Relaxed crystal structures

Ba3SiO (C2/c), relaxed in r2SCAN+rVV10:
{"group": "C2/c", "cell": {"a": 14.067, "b": 12.855, "c": 8.53, "beta": 109.48}, "sites": [["Si", "4e", 0, 0.9004, 0.25], ["Si", "4e", 0, 0.3402, 0.25], ["O", "8f", 0.2982, 0.0899, 0.2508], ["Ba", "8f", 0.1101, 0.1084, 0.1475], ["Ba", "8f", 0.3559, 0.2578, 0.3822], ["Ba", "8f", 0.3608, 0.0402, 1.0016]]}

Ba3SiO (Pnma), relaxed in r2SCAN+rVV10:
{"group": "Pnma", "cell": {"a": 8.049, "b": 5.302, "c": 14.61}, "sites": [["Ba", "4c", 0.1572, 0.25, 0.0439], ["Ba", "4c", 0.2277, 0.25, 0.3011], ["Ba", "4c", 0.0526, 0.25, 0.6046], ["Si", "4c", 0.4687, 0.25, 0.6612], ["O", "4c", -0.0166, 0.25, 0.4172]]}

Rb3OCl (Pnma), no spin, relaxed in r2SCAN+rVV10:
{"group": "Pnma", "cell": {"a": 8.577, "b": 4.293, "c": 15.473}, "sites": [["Rb", "4c", 0.1669, 0.25, 0.0032], ["Rb", "4c", 0.305, 0.25, 0.2887], ["Rb", "4c", 0.0227, 0.25, 0.5971], ["Cl", "4c", 0.4081, 0.25, 0.6739], ["O", "4c", 0.1747, 0.25, 0.4383]]}

Ba3SiO (Cmcm), relaxed in r2SCAN+rVV10:
{"group": "Cmcm", "cell": {"a": 5.404, "b": 21.908, "c": 5.404}, "sites": [["Ba", "4c", 0, 0.9358, 0.25], ["Ba", "4c", 0, 0.5718, 0.25], ["Ba", "4c", 0, 0.1971, 0.25], ["Si", "4c", 0, 0.3466, 0.25], ["O", "4c", 0, 0.0616, 0.25]]}

BaO (Fm-3m), no spin, relaxed in r2SCAN+rVV10:
{"group": "Fm-3m", "cell": {"a": 5.518}, "sites": [["Ba", "4a", 0, 0, 0], ["O", "4b", 0.5, 0.5, 0.5]]}
